Relaxed structures from a DFT study of the reaction CH4* → CH3* + H* on Al-terminated RuAl(100) precovered with 5.6 CH3 per nm²

They can include metastable forms and reference structures, such as a clean host or a free molecule. Learned potentials proposed many of the starting structures, and made any amorphous part.

A slab (Al48C6H18Ru36), relaxed in rev-vdW-DF2 with the first 48 atoms held:
108
Lattice="10.7907 0 0 -4.1503 9.9606 0 0 0 25" pbc="T T F"
Al 0 0 6
Al 4.15 0.83 6
Al 8.3 1.66 6
Al 1.66 2.49 6
Al 5.81 3.32 6
Al -0.83 4.15 6
Al 3.32 4.98 6
Al 7.471 5.81 6
Al 0.83 6.64 6
Al 4.98 7.471 6
Al -1.66 8.3 6
Al 2.49 9.131 6
Ru 2.075 0.415 7.496
Ru 6.225 1.245 7.496
Ru -0.415 2.075 7.496
Ru 3.735 2.905 7.496
Ru 7.886 3.735 7.496
Ru 1.245 4.565 7.496
Ru 5.395 5.395 7.496
Ru -1.245 6.225 7.496
Ru 2.905 7.056 7.496
Ru 7.055 7.886 7.496
Ru 0.415 8.716 7.496
Ru 4.565 9.546 7.496
Al 0 0 8.993
Al 4.15 0.83 8.993
Al 8.3 1.66 8.993
Al 1.66 2.49 8.993
Al 5.81 3.32 8.993
Al -0.83 4.15 8.993
Al 3.32 4.98 8.993
Al 7.471 5.81 8.993
Al 0.83 6.64 8.993
Al 4.98 7.471 8.993
Al -1.66 8.3 8.993
Al 2.49 9.131 8.993
Ru 2.075 0.415 10.489
Ru 6.225 1.245 10.489
Ru -0.415 2.075 10.489
Ru 3.735 2.905 10.489
Ru 7.886 3.735 10.489
Ru 1.245 4.565 10.489
Ru 5.395 5.395 10.489
Ru -1.245 6.225 10.489
Ru 2.905 7.056 10.489
Ru 7.055 7.886 10.489
Ru 0.415 8.716 10.489
Ru 4.565 9.546 10.489
Al 10.772 0.012 11.978
Al 4.15 0.83 11.97
Al 8.319 1.648 11.978
Al 1.672 2.484 11.99
Al 5.81 3.321 11.992
Al -0.84 4.159 11.99
Al 3.3 4.994 11.981
Al 7.471 5.81 11.97
Al 0.85 6.627 11.98
Al 4.991 7.462 11.99
Al -1.66 8.3 11.992
Al 2.478 9.137 11.99
Ru 2.065 0.403 13.508
Ru 6.235 1.257 13.508
Ru -0.378 2.131 13.54
Ru 3.743 2.921 13.511
Ru 7.878 3.721 13.508
Ru 1.207 4.509 13.546
Ru 5.384 5.382 13.511
Ru -1.233 6.238 13.511
Ru 2.943 7.112 13.546
Ru 7.063 7.899 13.508
Ru 0.407 8.7 13.511
Ru 4.528 9.489 13.54
Al 4.15 0.83 14.731
Al 7.471 5.81 14.731
Al 10.762 0.019 14.751
Al 8.329 1.641 14.751
Al 3.291 5 14.759
Al 0.859 6.621 14.759
Al 1.712 2.453 15.093
Al 5.816 3.317 15.08
Al -0.885 4.184 15.093
Al 5.035 7.437 15.093
Al -1.665 8.304 15.08
Al 2.438 9.168 15.093
C 1.837 2.337 17.086
C 5.832 3.307 17.078
C -1.039 4.255 17.086
C 5.189 7.365 17.086
C -1.681 8.314 17.078
C 2.313 9.282 17.086
H 2.683 1.702 17.401
H -1.952 4.789 17.4
H 6.104 6.833 17.4
H 1.468 9.92 17.4
H 0.929 1.899 17.534
H 6.658 2.698 17.484
H 4.896 2.898 17.495
H -1.091 3.248 17.534
H 5.946 4.323 17.494
H -1.779 7.296 17.494
H 5.24 8.372 17.535
H -0.751 8.737 17.495
H -2.516 8.909 17.484
H 3.221 9.717 17.535
H 1.98 3.324 17.558
H -0.184 4.769 17.558
H 4.336 6.849 17.558
H 2.166 8.296 17.558
